Relaxed structures from a DFT study of I2 adsorbed on Si-terminated CoSi2(111)

They can include metastable forms and reference structures, such as a clean host or a free molecule. Learned potentials proposed many of the starting structures, and made any amorphous part.

A slab (Co36I2Si72), relaxed in rev-vdW-DF2 with the first 54 atoms held:
110
Lattice="11.3475 0 0 -5.6737 9.8272 0 0 0 30" pbc="T T F"
Si 0 2.184 6
Si 3.783 2.184 6
Si 7.565 2.184 6
Si -1.891 5.46 6
Si 1.891 5.46 6
Si 5.674 5.46 6
Si -3.782 8.735 6
Si 0 8.735 6
Si 3.783 8.735 6
Co 1.891 1.092 6.772
Co 5.674 1.092 6.772
Co 9.456 1.092 6.772
Co 0 4.368 6.772
Co 3.783 4.368 6.772
Co 7.565 4.368 6.772
Co -1.891 7.643 6.772
Co 1.891 7.643 6.772
Co 5.674 7.643 6.772
Si 0 0 7.544
Si 3.783 0 7.544
Si 7.565 0 7.544
Si -1.891 3.276 7.544
Si 1.891 3.276 7.544
Si 5.674 3.276 7.544
Si -3.783 6.552 7.544
Si 0 6.552 7.544
Si 3.783 6.552 7.544
Si 1.891 1.092 9.088
Si 5.674 1.092 9.088
Si 9.456 1.092 9.088
Si 0 4.368 9.088
Si 3.783 4.368 9.088
Si 7.565 4.368 9.088
Si -1.891 7.643 9.088
Si 1.891 7.643 9.088
Si 5.674 7.643 9.088
Co 0 0 9.861
Co 3.783 0 9.861
Co 7.565 0 9.861
Co -1.891 3.276 9.861
Co 1.891 3.276 9.861
Co 5.674 3.276 9.861
Co -3.783 6.552 9.861
Co 0 6.552 9.861
Co 3.783 6.552 9.861
Si 0 2.184 10.633
Si 3.783 2.184 10.633
Si 7.565 2.184 10.633
Si -1.891 5.46 10.633
Si 1.891 5.46 10.633
Si 5.674 5.46 10.633
Si -3.782 8.735 10.633
Si 0 8.735 10.633
Si 3.783 8.735 10.633
Si -1.86 3.26 12.194
Si 1.924 3.258 12.19
Si 5.708 3.259 12.186
Si -3.749 6.528 12.195
Si 0.032 6.531 12.192
Si 3.82 6.532 12.195
Si -5.639 9.808 12.192
Si -1.856 9.804 12.19
Si 1.926 9.812 12.195
Co 0.029 2.168 12.935
Co 3.811 2.163 12.931
Co 7.594 2.172 12.948
Co -1.859 5.444 12.94
Co 1.92 5.444 12.933
Co -3.751 8.716 12.937
Co 0.032 8.714 12.933
Co 3.816 8.719 12.939
Co 5.708 5.44 12.95
Si 1.912 1.075 13.703
Si 5.699 1.078 13.699
Si 9.481 1.079 13.711
Si 0.026 4.353 13.715
Si 3.808 4.351 13.697
Si 7.595 4.356 13.727
Si -1.865 7.629 13.718
Si 1.918 7.629 13.711
Si 5.7 7.628 13.713
Si 0.031 2.168 15.25
Si 3.777 2.151 15.238
Si 1.918 5.445 15.249
Si 0.028 8.72 15.248
Si 7.589 2.18 15.27
Si 5.707 5.438 15.271
Si -1.854 5.452 15.256
Si -3.754 8.725 15.252
Si 3.81 8.72 15.257
Co 1.905 1.072 16.011
Co 5.688 1.079 15.993
Co 9.477 1.079 16.015
Co 3.802 4.344 15.991
Co 0.032 4.358 16.023
Co 7.617 4.372 16.04
Co -1.859 7.635 16.027
Co 1.917 7.63 16.014
Co 5.697 7.626 16.018
Si 5.655 3.241 16.662
Si -1.837 3.253 16.68
Si 1.914 3.26 16.701
Si 0.027 6.544 16.703
Si 3.798 6.536 16.691
Si -3.756 6.575 16.683
Si -5.66 9.814 16.701
Si -1.874 9.824 16.701
Si 1.904 9.816 16.685
I 6.879 3.962 18.847
I 5.203 3.001 21.133

A slab (Co36I2Si72), relaxed in rev-vdW-DF2 with the first 54 atoms held:
110
Lattice="11.3475 0 0 -5.6737 9.8272 0 0 0 30" pbc="T T F"
Si 0 2.184 6
Si 3.783 2.184 6
Si 7.565 2.184 6
Si -1.891 5.46 6
Si 1.891 5.46 6
Si 5.674 5.46 6
Si -3.782 8.735 6
Si 0 8.735 6
Si 3.783 8.735 6
Co 1.891 1.092 6.772
Co 5.674 1.092 6.772
Co 9.456 1.092 6.772
Co 0 4.368 6.772
Co 3.783 4.368 6.772
Co 7.565 4.368 6.772
Co -1.891 7.643 6.772
Co 1.891 7.643 6.772
Co 5.674 7.643 6.772
Si 0 0 7.544
Si 3.783 0 7.544
Si 7.565 0 7.544
Si -1.891 3.276 7.544
Si 1.891 3.276 7.544
Si 5.674 3.276 7.544
Si -3.783 6.552 7.544
Si 0 6.552 7.544
Si 3.783 6.552 7.544
Si 1.891 1.092 9.088
Si 5.674 1.092 9.088
Si 9.456 1.092 9.088
Si 0 4.368 9.088
Si 3.783 4.368 9.088
Si 7.565 4.368 9.088
Si -1.891 7.643 9.088
Si 1.891 7.643 9.088
Si 5.674 7.643 9.088
Co 0 0 9.861
Co 3.783 0 9.861
Co 7.565 0 9.861
Co -1.891 3.276 9.861
Co 1.891 3.276 9.861
Co 5.674 3.276 9.861
Co -3.783 6.552 9.861
Co 0 6.552 9.861
Co 3.783 6.552 9.861
Si 0 2.184 10.633
Si 3.783 2.184 10.633
Si 7.565 2.184 10.633
Si -1.891 5.46 10.633
Si 1.891 5.46 10.633
Si 5.674 5.46 10.633
Si -3.782 8.735 10.633
Si 0 8.735 10.633
Si 3.783 8.735 10.633
Si -1.854 3.254 12.194
Si 1.919 3.256 12.192
Si 5.694 3.255 12.195
Si -3.754 6.543 12.193
Si 0.024 6.534 12.175
Si 3.811 6.536 12.186
Si -5.641 9.813 12.188
Si -1.866 9.815 12.186
Si 1.918 9.814 12.187
Co 7.593 2.171 12.937
Co -1.867 5.439 12.943
Co 1.918 5.446 12.935
Co 5.699 5.444 12.94
Co 0.023 8.723 12.937
Co 3.811 8.724 12.923
Co 0.036 2.159 12.95
Co 3.797 2.164 12.964
Co -3.76 8.736 12.954
Si 5.694 1.079 13.701
Si 9.478 1.078 13.709
Si 0.025 4.357 13.689
Si 3.801 4.355 13.708
Si 7.584 4.355 13.708
Si -1.87 7.632 13.675
Si 1.913 7.631 13.673
Si 5.694 7.634 13.702
Si 1.909 1.082 13.764
Si 7.582 2.171 15.248
Si 1.909 5.464 15.247
Si 0.05 8.703 15.246
Si 3.794 8.725 15.221
Si 0.022 2.164 15.262
Si 3.794 2.162 15.279
Si -1.874 5.452 15.265
Si 5.688 5.45 15.253
Si -3.769 8.741 15.265
Co 5.696 1.076 16.005
Co 9.469 1.089 16.021
Co 0.008 4.355 15.977
Co 3.803 4.353 16.017
Co 7.577 4.356 16.015
Co -1.876 7.641 15.955
Co 1.925 7.633 15.964
Co 5.691 7.637 16.007
Co 1.887 1.09 16.121
Si 1.895 3.346 16.641
Si -1.889 3.273 16.677
Si 5.691 3.266 16.684
Si -3.774 6.543 16.658
Si 0.019 6.547 16.726
Si 3.799 6.546 16.682
Si -1.814 9.784 16.657
Si 1.907 9.812 16.675
Si 5.611 9.781 16.661
I 2.375 0.777 18.743
I -0.066 6.644 19.244

A slab (Co36I2Si72), relaxed in rev-vdW-DF2 with the first 54 atoms held:
110
Lattice="11.3475 0 0 -5.6737 9.8272 0 0 0 30" pbc="T T F"
Si 0 2.184 6
Si 3.783 2.184 6
Si 7.565 2.184 6
Si -1.891 5.46 6
Si 1.891 5.46 6
Si 5.674 5.46 6
Si -3.782 8.735 6
Si 0 8.735 6
Si 3.783 8.735 6
Co 1.891 1.092 6.772
Co 5.674 1.092 6.772
Co 9.456 1.092 6.772
Co 0 4.368 6.772
Co 3.783 4.368 6.772
Co 7.565 4.368 6.772
Co -1.891 7.643 6.772
Co 1.891 7.643 6.772
Co 5.674 7.643 6.772
Si 0 0 7.544
Si 3.783 0 7.544
Si 7.565 0 7.544
Si -1.891 3.276 7.544
Si 1.891 3.276 7.544
Si 5.674 3.276 7.544
Si -3.783 6.552 7.544
Si 0 6.552 7.544
Si 3.783 6.552 7.544
Si 1.891 1.092 9.088
Si 5.674 1.092 9.088
Si 9.456 1.092 9.088
Si 0 4.368 9.088
Si 3.783 4.368 9.088
Si 7.565 4.368 9.088
Si -1.891 7.643 9.088
Si 1.891 7.643 9.088
Si 5.674 7.643 9.088
Co 0 0 9.861
Co 3.783 0 9.861
Co 7.565 0 9.861
Co -1.891 3.276 9.861
Co 1.891 3.276 9.861
Co 5.674 3.276 9.861
Co -3.783 6.552 9.861
Co 0 6.552 9.861
Co 3.783 6.552 9.861
Si 0 2.184 10.633
Si 3.783 2.184 10.633
Si 7.565 2.184 10.633
Si -1.891 5.46 10.633
Si 1.891 5.46 10.633
Si 5.674 5.46 10.633
Si -3.782 8.735 10.633
Si 0 8.735 10.633
Si 3.783 8.735 10.633
Si -1.854 3.256 12.19
Si 1.925 3.258 12.192
Si 5.705 3.256 12.19
Si -3.749 6.531 12.192
Si 0.037 6.534 12.195
Si 3.811 6.533 12.194
Si -5.644 9.805 12.195
Si -1.856 9.804 12.195
Si 1.923 9.806 12.186
Co 0.034 2.167 12.933
Co 3.81 2.167 12.933
Co 7.597 2.169 12.932
Co -1.859 5.442 12.937
Co 1.92 5.44 12.94
Co 5.701 5.442 12.935
Co -3.752 8.714 12.939
Co 3.807 8.716 12.948
Co 0.034 8.716 12.95
Si 1.917 1.076 13.711
Si 5.701 1.078 13.697
Si 9.48 1.077 13.699
Si 0.025 4.352 13.717
Si 3.807 4.352 13.715
Si 7.589 4.358 13.703
Si -1.865 7.628 13.713
Si 1.916 7.624 13.727
Si 5.696 7.628 13.711
Si 0.026 2.167 15.248
Si 3.808 2.168 15.249
Si 7.59 2.205 15.238
Si 5.702 5.44 15.249
Si -1.869 5.44 15.252
Si 1.916 5.431 15.257
Si -3.756 8.719 15.257
Si 0.034 8.717 15.271
Si 3.797 8.716 15.27
Co 1.915 1.077 16.014
Co 5.703 1.086 15.991
Co 9.474 1.086 15.993
Co 0.023 4.344 16.027
Co 3.806 4.345 16.023
Co 7.588 4.366 16.011
Co -1.866 7.631 16.018
Co 1.913 7.596 16.04
Co 5.695 7.632 16.015
Si 7.585 0.033 16.661
Si -1.88 3.262 16.701
Si 1.91 3.256 16.703
Si 5.698 3.264 16.701
Si -3.766 6.546 16.701
Si -0.009 6.516 16.683
Si 3.828 6.516 16.68
Si -5.658 9.822 16.685
Si -1.87 9.821 16.691
I 1.898 8.434 18.845
I 7.57 0.535 21.136

A slab (Co36I2Si72), relaxed in rev-vdW-DF2 with the first 54 atoms held:
110
Lattice="11.3475 0 0 -5.6737 9.8272 0 0 0 30" pbc="T T F"
Si 0 2.184 6
Si 3.783 2.184 6
Si 7.565 2.184 6
Si -1.891 5.46 6
Si 1.891 5.46 6
Si 5.674 5.46 6
Si -3.782 8.735 6
Si 0 8.735 6
Si 3.783 8.735 6
Co 1.891 1.092 6.772
Co 5.674 1.092 6.772
Co 9.456 1.092 6.772
Co 0 4.368 6.772
Co 3.783 4.368 6.772
Co 7.565 4.368 6.772
Co -1.891 7.643 6.772
Co 1.891 7.643 6.772
Co 5.674 7.643 6.772
Si 0 0 7.544
Si 3.783 0 7.544
Si 7.565 0 7.544
Si -1.891 3.276 7.544
Si 1.891 3.276 7.544
Si 5.674 3.276 7.544
Si -3.783 6.552 7.544
Si 0 6.552 7.544
Si 3.783 6.552 7.544
Si 1.891 1.092 9.088
Si 5.674 1.092 9.088
Si 9.456 1.092 9.088
Si 0 4.368 9.088
Si 3.783 4.368 9.088
Si 7.565 4.368 9.088
Si -1.891 7.643 9.088
Si 1.891 7.643 9.088
Si 5.674 7.643 9.088
Co 0 0 9.861
Co 3.783 0 9.861
Co 7.565 0 9.861
Co -1.891 3.276 9.861
Co 1.891 3.276 9.861
Co 5.674 3.276 9.861
Co -3.783 6.552 9.861
Co 0 6.552 9.861
Co 3.783 6.552 9.861
Si 0 2.184 10.633
Si 3.783 2.184 10.633
Si 7.565 2.184 10.633
Si -1.891 5.46 10.633
Si 1.891 5.46 10.633
Si 5.674 5.46 10.633
Si -3.782 8.735 10.633
Si 0 8.735 10.633
Si 3.783 8.735 10.633
Si -1.859 3.265 12.181
Si 1.925 3.273 12.195
Si 5.697 3.261 12.184
Si -3.764 6.532 12.191
Si 0.041 6.531 12.195
Si 3.809 6.532 12.191
Si -5.65 9.806 12.189
Si -1.859 9.824 12.197
Si 1.915 9.805 12.187
Co 0.03 2.17 12.922
Co 7.594 2.171 12.91
Co -1.862 5.448 12.925
Co -3.754 8.722 12.931
Co 0.029 8.713 12.943
Co 3.799 8.715 12.944
Co 3.809 2.189 12.961
Co 1.929 5.449 12.978
Co 5.686 5.435 12.952
Si 1.913 1.083 13.708
Si 5.701 1.083 13.697
Si 9.48 1.081 13.691
Si 0.022 4.354 13.712
Si 7.587 4.354 13.692
Si -1.87 7.63 13.712
Si 5.692 7.628 13.703
Si 3.803 4.363 13.781
Si 1.91 7.635 13.751
Si 0.006 2.17 15.222
Si 7.618 2.178 15.193
Si -1.892 5.441 15.223
Si -3.766 8.726 15.239
Si 3.797 8.739 15.248
Si 3.81 2.195 15.274
Si 5.714 5.425 15.258
Si 1.915 5.453 15.292
Si 0.013 8.729 15.253
Co 1.913 1.082 16.014
Co 5.696 1.085 15.996
Co 9.487 1.084 16.005
Co 7.592 4.347 16.002
Co 0.011 4.361 16.024
Co -1.883 7.639 16.026
Co 5.7 7.632 16.007
Co 1.882 7.653 16.089
Co 3.791 4.385 16.16
Si 3.846 6.606 16.633
Si 7.585 0.087 16.653
Si 1.83 3.224 16.664
Si 5.777 3.217 16.695
Si -1.88 3.263 16.703
Si -3.767 6.537 16.692
Si -0.068 6.511 16.659
Si -5.654 9.823 16.692
Si -1.879 9.826 16.68
I 2.206 7.505 18.737
I 4.27 3.994 18.763

A slab (Co36I2Si72), relaxed in rev-vdW-DF2 with the first 54 atoms held:
110
Lattice="11.3475 0 0 -5.6737 9.8272 0 0 0 30" pbc="T T F"
Si 0 2.184 6
Si 3.783 2.184 6
Si 7.565 2.184 6
Si -1.891 5.46 6
Si 1.891 5.46 6
Si 5.674 5.46 6
Si -3.782 8.735 6
Si 0 8.735 6
Si 3.783 8.735 6
Co 1.891 1.092 6.772
Co 5.674 1.092 6.772
Co 9.456 1.092 6.772
Co 0 4.368 6.772
Co 3.783 4.368 6.772
Co 7.565 4.368 6.772
Co -1.891 7.643 6.772
Co 1.891 7.643 6.772
Co 5.674 7.643 6.772
Si 0 0 7.544
Si 3.783 0 7.544
Si 7.565 0 7.544
Si -1.891 3.276 7.544
Si 1.891 3.276 7.544
Si 5.674 3.276 7.544
Si -3.783 6.552 7.544
Si 0 6.552 7.544
Si 3.783 6.552 7.544
Si 1.891 1.092 9.088
Si 5.674 1.092 9.088
Si 9.456 1.092 9.088
Si 0 4.368 9.088
Si 3.783 4.368 9.088
Si 7.565 4.368 9.088
Si -1.891 7.643 9.088
Si 1.891 7.643 9.088
Si 5.674 7.643 9.088
Co 0 0 9.861
Co 3.783 0 9.861
Co 7.565 0 9.861
Co -1.891 3.276 9.861
Co 1.891 3.276 9.861
Co 5.674 3.276 9.861
Co -3.783 6.552 9.861
Co 0 6.552 9.861
Co 3.783 6.552 9.861
Si 0 2.184 10.633
Si 3.783 2.184 10.633
Si 7.565 2.184 10.633
Si -1.891 5.46 10.633
Si 1.891 5.46 10.633
Si 5.674 5.46 10.633
Si -3.782 8.735 10.633
Si 0 8.735 10.633
Si 3.783 8.735 10.633
Si -1.861 3.254 12.195
Si 1.927 3.253 12.195
Si 5.705 3.255 12.186
Si -3.745 6.532 12.19
Si 0.034 6.534 12.192
Si 3.814 6.532 12.19
Si -5.64 9.806 12.192
Si -1.855 9.809 12.195
Si 1.92 9.808 12.194
Co 0.03 2.163 12.939
Co 7.59 2.164 12.948
Co -1.857 5.443 12.933
Co 1.919 5.442 12.933
Co 5.706 5.445 12.932
Co -3.75 8.718 12.937
Co 0.029 8.715 12.94
Co 3.81 8.718 12.935
Co 3.816 2.164 12.95
Si 1.918 1.077 13.713
Si 5.699 1.072 13.727
Si 9.479 1.077 13.711
Si 0.025 4.351 13.711
Si 3.81 4.354 13.698
Si 7.589 4.353 13.699
Si -1.866 7.628 13.717
Si 1.916 7.628 13.715
Si 5.698 7.634 13.703
Si -1.865 5.443 15.248
Si 1.917 5.443 15.249
Si 5.699 5.48 15.238
Si 3.811 8.716 15.249
Si 0.026 2.168 15.258
Si 3.817 2.166 15.271
Si 7.58 2.165 15.27
Si -3.76 8.716 15.252
Si 0.025 8.707 15.256
Co 5.696 1.045 16.039
Co 1.917 1.08 16.018
Co 9.477 1.081 16.015
Co 0.024 4.353 16.014
Co 3.812 4.362 15.991
Co 7.583 4.361 15.993
Co -1.868 7.62 16.027
Co 1.915 7.621 16.023
Co 5.697 7.642 16.011
Si -1.875 3.27 16.686
Si 1.912 3.27 16.691
Si 5.694 3.309 16.663
Si -3.771 6.538 16.701
Si 0.019 6.531 16.703
Si 3.807 6.54 16.701
Si -5.657 9.822 16.701
Si -1.899 9.792 16.683
Si 1.937 9.792 16.68
I 5.681 1.885 18.85
I 5.681 3.792 21.155
